Relaxed structures: Rb3CrTe4

Biaxial strain was applied to Rb3CrTe4 in the (001) plane. Positive strain is tensile. Indices refer to the conventional cell of the ordered crystal (I-43m). The atoms and the rest of the lattice relaxed, so that the only stress is the imposed one.

Rb3CrTe4 (I-43m), spin-polarized, unstable to distortion according to a learned potential, relaxed in r2SCAN (VASP):
{"group": "I-43m", "cell": {"a": 8.748}, "sites": [["Cr", "2a", 0, 0, 0], ["Rb", "6b", 0, 0, 0.5], ["Te", "8c", 0.1668, 0.1668, 0.8332]]}

Rb3CrTe4 (I-43m), spin-polarized, unstable to distortion according to a learned potential, relaxed in SOGGA (VASP):
{"group": "I-43m", "cell": {"a": 8.529}, "sites": [["Cr", "2a", 0, 0, 0], ["Rb", "6b", 0, 0, 0.5], ["Te", "8c", 0.167, 0.167, 0.833]]}

Rb3CrTe4 (I-43m), -0.5% biaxial strain in the (001) plane, spin-polarized, relaxed in r2SCAN (VASP):
{"group": "I-42m", "cell": {"a": 8.704, "c": 8.773}, "sites": [["Cr", "2a", 0, 0, 0], ["Rb", "2b", 0, 0, 0.5], ["Rb", "4c", 0, 0.5, 0], ["Te", "8i", 0.1671, 0.1671, 0.8327]]}

Rb3CrTe4 (I-43m), -0.5% biaxial strain in the (001) plane, spin-polarized, relaxed in PBEsol (VASP):
{"group": "I-42m", "cell": {"a": 8.534, "c": 8.596}, "sites": [["Cr", "2a", 0, 0, 0], ["Rb", "2b", 0, 0, 0.5], ["Rb", "4c", 0, 0.5, 0], ["Te", "8i", 0.1668, 0.1668, 0.8331]]}

Rb3CrTe4 (I-43m), -0.5% biaxial strain in the (001) plane, spin-polarized, relaxed in SOGGA (VASP):
{"group": "I-42m", "cell": {"a": 8.486, "c": 8.549}, "sites": [["Cr", "2a", 0, 0, 0], ["Rb", "2b", 0, 0, 0.5], ["Rb", "4c", 0, 0.5, 0], ["Te", "8i", 0.1674, 0.1674, 0.8324]]}

Rb3CrTe4 (I-43m), -1% biaxial strain in the (001) plane, spin-polarized, relaxed in r2SCAN (VASP):
{"group": "I-42m", "cell": {"a": 8.661, "c": 8.799}, "sites": [["Cr", "2a", 0, 0, 0], ["Rb", "2b", 0, 0, 0.5], ["Rb", "4c", 0, 0.5, 0], ["Te", "8i", 0.1674, 0.1674, 0.8322]]}

Rb3CrTe4 (I-43m), -1% biaxial strain in the (001) plane, spin-polarized, relaxed in PBEsol (VASP):
{"group": "I-42m", "cell": {"a": 8.491, "c": 8.618}, "sites": [["Cr", "2a", 0, 0, 0], ["Rb", "2b", 0, 0, 0.5], ["Rb", "4c", 0, 0.5, 0], ["Te", "8i", 0.1671, 0.1671, 0.8326]]}

Rb3CrTe4 (I-43m), -1% biaxial strain in the (001) plane, spin-polarized, relaxed in SOGGA (VASP):
{"group": "I-42m", "cell": {"a": 8.444, "c": 8.569}, "sites": [["Cr", "2a", 0, 0, 0], ["Rb", "2b", 0, 0, 0.5], ["Rb", "4c", 0, 0.5, 0], ["Te", "8i", 0.1677, 0.1677, 0.8319]]}

Rb3CrTe4 (I-43m), -1.5% biaxial strain in the (001) plane, spin-polarized, relaxed in r2SCAN (VASP):
{"group": "I-42m", "cell": {"a": 8.617, "c": 8.83}, "sites": [["Cr", "2a", 0, 0, 0], ["Rb", "2b", 0, 0, 0.5], ["Rb", "4c", 0, 0.5, 0], ["Te", "8i", 0.1676, 0.1676, 0.8318]]}

Rb3CrTe4 (I-43m), -1.5% biaxial strain in the (001) plane, spin-polarized, relaxed in PBEsol (VASP):
{"group": "I-42m", "cell": {"a": 8.448, "c": 8.639}, "sites": [["Cr", "2a", 0, 0, 0], ["Rb", "2b", 0, 0, 0.5], ["Rb", "4c", 0, 0.5, 0], ["Te", "8i", 0.1674, 0.1674, 0.8321]]}

Rb3CrTe4 (I-43m), -1.5% biaxial strain in the (001) plane, spin-polarized, relaxed in SOGGA (VASP):
{"group": "I-42m", "cell": {"a": 8.401, "c": 8.591}, "sites": [["Cr", "2a", 0, 0, 0], ["Rb", "2b", 0, 0, 0.5], ["Rb", "4c", 0, 0.5, 0], ["Te", "8i", 0.168, 0.168, 0.8313]]}

Rb3CrTe4 (I-43m), -1.5% biaxial strain in the (001) plane, other dimensions held, spin-polarized, relaxed in r2SCAN (VASP):
{"group": "I-42m", "cell": {"a": 8.617, "c": 8.748}, "sites": [["Cr", "2a", 0, 0, 0], ["Rb", "2b", 0, 0, 0.5], ["Rb", "4c", 0, 0.5, 0], ["Te", "8i", 0.1682, 0.1682, 0.8314]]}

Rb3CrTe4 (I-43m), -1.5% biaxial strain in the (001) plane, other dimensions held, spin-polarized, relaxed in PBEsol (VASP):
{"group": "I-42m", "cell": {"a": 8.448, "c": 8.577}, "sites": [["Cr", "2a", 0, 0, 0], ["Rb", "2b", 0, 0, 0.5], ["Rb", "4c", 0, 0.5, 0], ["Te", "8i", 0.1679, 0.1679, 0.8317]]}

Rb3CrTe4 (I-43m), -1.5% biaxial strain in the (001) plane, other dimensions held, spin-polarized, relaxed in SOGGA (VASP):
{"group": "I-42m", "cell": {"a": 8.401, "c": 8.529}, "sites": [["Cr", "2a", 0, 0, 0], ["Rb", "2b", 0, 0, 0.5], ["Rb", "4c", 0, 0.5, 0], ["Te", "8i", 0.1684, 0.1684, 0.8311]]}
